Relaxed point defects in Mg9Si5 (P63/m)

Each is one defect in a periodic cell, named by the atoms that it adds and removes. Nearby atoms may have rearranged, and its site needn't be the most stable one. Unless it was free, the lattice is the bulk crystal's, which may come from another functional.

One interstitial Na atom (Mg54NaSi30, charge +1), relaxed in r2SCAN:
85
Lattice="0 0 12.2886 10.7102 6.1835 0 0 12.3671 0" pbc="T T T"
Si 7.16 12.506 0.661
Mg 1.028 5.695 0.89
Mg 4.37 8.668 0.872
Si 3.46 2.126 0.967
Mg 0.795 2.562 0.964
Mg 5.311 4.215 0.973
Mg 8.121 5.696 0.987
Si 7.114 8.229 0.973
Si 0.081 8.329 1.019
Mg 1.776 10.446 1.018
Mg 4.544 11.902 1.039
Mg 8.838 10.437 1.077
Mg 8.042 14.945 1.138
Si 0.001 0.052 1.23
Si 3.587 6.189 1.197
Mg 2.807 4.078 3.042
Mg 5.725 6.561 3.046
Mg 2.2 7.883 3.036
Mg 9.211 7.885 3.044
Mg 6.245 9.601 3.033
Si 3.611 10.303 3.048
Mg 2.204 12.918 3.048
Mg 9.946 13.049 3.03
Na 5.341 14.318 3.032
Si 7.164 4.221 3.067
Si 10.705 10.393 3.053
Mg 7.202 12.233 3.115
Mg 10.007 16.53 3.067
Si 0.006 0.044 4.906
Si 3.565 6.189 4.873
Mg 8.849 10.427 5.049
Mg 4.517 11.887 5.039
Mg 8.021 14.907 5.011
Si 3.461 2.118 5.106
Mg 0.811 2.569 5.127
Mg 5.309 4.218 5.146
Mg 8.123 5.689 5.114
Si 7.125 8.229 5.103
Si 0.04 8.311 5.101
Mg 1.775 10.428 5.1
Mg 1.011 5.696 5.19
Mg 4.382 8.665 5.234
Si 7.08 12.436 5.584
Mg 8.952 8.22 7.138
Mg 6.307 9.992 7.133
Mg 2.555 12.943 7.13
Mg 9.641 12.92 7.14
Mg 5.42 14.33 7.108
Mg 9.843 16.103 7.134
Mg 2.694 3.7 7.175
Si 7.142 4.161 7.198
Mg 6.16 6.727 7.192
Mg 1.79 8.231 7.205
Si 3.561 10.367 7.202
Si 10.692 10.359 7.203
Si 3.554 6.235 7.342
Si 10.692 6.234 7.371
Si 7.159 12.42 7.977
Si 3.574 2.079 9.183
Mg 0.725 2.155 9.199
Mg 5.054 4.492 9.2
Mg 1.299 5.777 9.199
Mg 8.486 5.792 9.199
Si 7.127 8.297 9.183
Mg 4.31 8.37 9.187
Mg 8.797 10.587 9.221
Mg 1.442 10.742 9.212
Mg 4.69 11.896 9.207
Si 10.657 14.479 9.213
Mg 7.886 14.779 9.227
Si 7.122 12.378 10.548
Si 3.537 6.208 11.002
Si 10.677 6.231 11.04
Mg 2.687 3.694 11.196
Si 7.133 4.136 11.23
Mg 6.146 6.704 11.202
Mg 1.804 8.223 11.186
Mg 8.944 8.213 11.244
Mg 6.299 9.943 11.241
Si 10.672 10.344 11.201
Si 3.554 10.352 11.193
Mg 2.553 12.935 11.261
Mg 9.637 12.919 11.298
Mg 5.412 14.331 11.287
Mg 9.854 16.101 11.279

One interstitial Na atom (Mg54NaSi30, charge -1, atomic moments summing to 0.5 μB), relaxed in r2SCAN:
85
Lattice="0 0 12.2886 10.7102 6.1835 0 0 12.3671 0" pbc="T T T"
Si 7.121 12.453 0.63
Mg 1.084 5.732 0.857
Mg 4.384 8.622 0.878
Si 3.453 2.108 0.968
Mg 0.798 2.586 0.972
Mg 5.288 4.232 0.978
Mg 8.103 5.681 0.983
Si 7.134 8.227 0.971
Si 0.071 8.349 0.985
Mg 1.788 10.424 1.013
Mg 4.552 11.872 1.031
Si 0.002 0.047 1.096
Mg 8.83 10.452 1.115
Mg 8.027 14.871 1.162
Si 3.599 6.188 1.455
Si 0.04 4.21 3.048
Mg 9.19 7.893 3.003
Mg 6.285 9.678 3.024
Mg 2.214 12.911 3.02
Mg 9.997 13.068 3.006
Na 5.373 14.26 3.017
Mg 10.01 16.497 3.016
Mg 2.816 4.04 3.09
Si 7.169 4.223 3.056
Mg 5.78 6.606 3.112
Mg 2.194 7.904 3.12
Si 3.601 10.304 3.052
Mg 7.36 12.256 3.089
Si -0.001 0.05 4.747
Mg 8.05 14.824 4.931
Mg 8.814 10.407 4.979
Mg 4.541 11.89 5.037
Si 3.48 2.12 5.108
Mg 0.805 2.548 5.133
Mg 5.351 4.197 5.122
Mg 8.141 5.681 5.117
Si 7.097 8.217 5.102
Si 0.071 8.301 5.095
Mg 1.755 10.45 5.118
Mg 0.991 5.671 5.18
Si 3.576 6.189 5.154
Mg 4.391 8.714 5.207
Si 7.091 12.386 5.557
Mg 8.914 8.229 7.128
Mg 6.311 10.034 7.112
Mg 9.585 12.903 7.104
Mg 2.573 12.966 7.139
Mg 5.435 14.328 7.107
Mg 9.833 16.066 7.123
Mg 2.701 3.749 7.159
Si 7.156 4.149 7.185
Si 10.686 6.234 7.218
Mg 6.113 6.711 7.17
Mg 1.827 8.204 7.191
Si 10.666 10.349 7.192
Si 3.553 10.382 7.207
Si 3.548 6.233 7.636
Si 7.102 12.445 7.939
Si 3.562 2.099 9.184
Mg 0.716 2.188 9.156
Mg 5.088 4.478 9.246
Mg 1.24 5.763 9.223
Mg 8.453 5.786 9.163
Si 7.119 8.308 9.185
Mg 4.322 8.427 9.231
Mg 8.743 10.62 9.212
Mg 1.44 10.724 9.163
Mg 4.716 11.914 9.209
Si 10.645 14.468 9.197
Mg 7.853 14.743 9.22
Si 7.073 12.421 10.521
Si 10.666 6.23 10.899
Mg 2.682 3.682 11.186
Si 7.12 4.145 11.229
Mg 6.168 6.726 11.205
Mg 1.784 8.236 11.164
Mg 8.956 8.226 11.236
Si 3.558 10.34 11.196
Si 10.672 10.365 11.188
Si 3.539 6.214 11.254
Mg 6.322 10.003 11.28
Mg 2.532 12.92 11.252
Mg 9.573 12.925 11.321
Mg 5.417 14.322 11.302
Mg 9.829 16.11 11.264

One interstitial Na atom (Mg54NaSi30, charge -2, atomic moments summing to 0.2 μB), loosely relaxed in r2SCAN:
85
Lattice="0 0 12.2886 10.7102 6.1835 0 0 12.3671 0" pbc="T T T"
Si 7.13 12.47 0.596
Mg 1.09 5.738 0.863
Mg 4.393 8.63 0.89
Si 3.461 2.108 0.964
Mg 0.806 2.595 0.978
Mg 5.301 4.233 0.985
Mg 8.111 5.682 0.987
Si 7.134 8.238 0.98
Si 0.085 8.354 0.984
Mg 1.793 10.422 1.012
Mg 4.57 11.877 1.027
Si 0.011 0.052 1.104
Mg 8.825 10.471 1.151
Mg 8.056 14.843 1.225
Si 3.609 6.191 1.459
Si 0.077 4.213 3.044
Mg 9.189 7.894 3.006
Mg 6.305 9.708 3.047
Mg 2.22 12.915 3.022
Mg 9.991 13.074 3.003
Na 5.379 14.252 3.017
Mg 10.023 16.482 3.026
Mg 2.829 4.029 3.09
Si 7.172 4.24 3.06
Mg 5.794 6.623 3.112
Mg 2.183 7.908 3.113
Si 3.606 10.309 3.054
Mg 7.4 12.291 3.068
Si 10.709 6.238 4.747
Mg 8.815 10.405 4.93
Mg 8.068 14.77 4.865
Si 3.49 2.113 5.12
Mg 0.813 2.554 5.123
Mg 5.359 4.193 5.122
Mg 8.143 5.671 5.121
Si 7.097 8.208 5.106
Si 0.073 8.3 5.091
Mg 1.751 10.445 5.119
Mg 4.543 11.89 5.052
Mg 0.993 5.675 5.17
Si 3.577 6.182 5.153
Mg 4.386 8.712 5.201
Si 7.091 12.335 5.552
Mg 8.919 8.232 7.122
Mg 6.302 10.024 7.105
Mg 9.549 12.887 7.084
Mg 2.57 12.966 7.148
Mg 5.427 14.32 7.108
Mg 9.816 16.049 7.113
Mg 2.696 3.751 7.162
Si 7.146 4.14 7.191
Si 10.679 6.225 7.222
Mg 6.108 6.707 7.175
Mg 1.817 8.206 7.192
Si 10.663 10.346 7.184
Si 3.545 10.376 7.208
Si 3.538 6.235 7.639
Si 7.058 12.423 7.927
Si 3.554 2.109 9.191
Mg 0.707 2.201 9.158
Mg 1.224 5.76 9.215
Mg 8.447 5.78 9.17
Si 7.123 8.309 9.188
Mg 4.319 8.436 9.228
Mg 8.731 10.632 9.207
Mg 1.43 10.717 9.162
Mg 4.708 11.918 9.2
Si 10.628 14.458 9.196
Mg 7.834 14.73 9.22
Mg 5.089 4.483 9.25
Si 7.032 12.432 10.506
Si 10.666 6.227 10.906
Mg 2.681 3.692 11.186
Si 7.123 4.146 11.237
Mg 6.172 6.728 11.21
Mg 1.781 8.241 11.161
Mg 8.96 8.236 11.244
Si 3.563 10.343 11.194
Si 10.673 10.375 11.187
Si 3.542 6.22 11.258
Mg 6.324 10.013 11.276
Mg 2.534 12.921 11.251
Mg 9.544 12.921 11.337
Mg 5.418 14.329 11.302
Mg 9.823 16.099 11.272

One interstitial Na atom (Mg54NaSi30, atomic moments summing to 0.2 μB), relaxed in r2SCAN:
85
Lattice="0 0 12.2886 10.7102 6.1835 0 0 12.3671 0" pbc="T T T"
Si 7.192 12.502 0.646
Mg 1.047 5.705 0.875
Mg 4.381 8.689 0.894
Si 3.468 2.125 0.971
Mg 0.802 2.572 0.973
Mg 5.326 4.207 0.994
Mg 8.122 5.692 0.99
Si 7.117 8.246 0.992
Si 0.106 8.344 0.998
Mg 1.785 10.453 1.009
Mg 4.575 11.904 1.031
Mg 8.853 10.451 1.092
Si 0.003 0.059 1.224
Si 3.608 6.197 1.189
Mg 8.07 14.909 1.194
Mg 2.819 4.073 3.042
Si 0.024 4.224 3.05
Mg 2.212 7.894 3.033
Mg 9.206 7.886 3.046
Mg 2.209 12.911 3.048
Mg 10.013 13.085 3.016
Na 5.349 14.271 3.043
Si 7.165 4.226 3.07
Mg 5.758 6.595 3.051
Mg 6.268 9.703 3.056
Si 3.604 10.314 3.053
Mg 7.365 12.333 3.106
Mg 10.021 16.518 3.071
Si 3.575 6.182 4.858
Si 10.708 6.232 4.893
Mg 8.856 10.428 5.031
Mg 8.042 14.84 4.952
Si 3.46 2.105 5.114
Mg 0.812 2.572 5.123
Mg 5.317 4.206 5.136
Mg 8.12 5.676 5.116
Si 7.12 8.226 5.099
Si 0.053 8.315 5.109
Mg 1.766 10.426 5.111
Mg 4.521 11.878 5.055
Mg 1.018 5.705 5.197
Mg 4.374 8.667 5.228
Si 7.071 12.382 5.577
Mg 8.943 8.221 7.138
Mg 6.288 9.99 7.128
Mg 2.55 12.942 7.144
Mg 9.578 12.903 7.118
Mg 5.413 14.312 7.105
Mg 9.822 16.084 7.131
Mg 2.689 3.7 7.177
Si 7.133 4.145 7.195
Mg 6.155 6.722 7.189
Mg 1.776 8.23 7.214
Si 3.542 10.356 7.212
Si 10.681 10.358 7.201
Si 3.546 6.233 7.332
Si 10.68 6.229 7.362
Si 7.08 12.385 7.968
Si 3.559 2.089 9.189
Mg 0.714 2.166 9.199
Mg 5.055 4.496 9.198
Mg 1.276 5.775 9.196
Mg 8.468 5.784 9.202
Si 7.122 8.29 9.189
Mg 4.306 8.373 9.184
Mg 8.763 10.603 9.222
Mg 1.429 10.735 9.206
Mg 4.691 11.898 9.209
Si 10.631 14.464 9.213
Mg 7.855 14.748 9.228
Si 7.065 12.377 10.558
Si 3.531 6.214 10.989
Si 10.672 6.227 11.031
Mg 2.688 3.698 11.194
Si 7.129 4.131 11.236
Mg 6.141 6.703 11.22
Mg 1.801 8.232 11.171
Mg 8.94 8.216 11.25
Mg 6.3 9.947 11.24
Si 10.669 10.348 11.197
Si 3.557 10.354 11.193
Mg 2.552 12.936 11.261
Mg 9.595 12.914 11.321
Mg 5.408 14.332 11.285
Mg 9.839 16.092 11.276
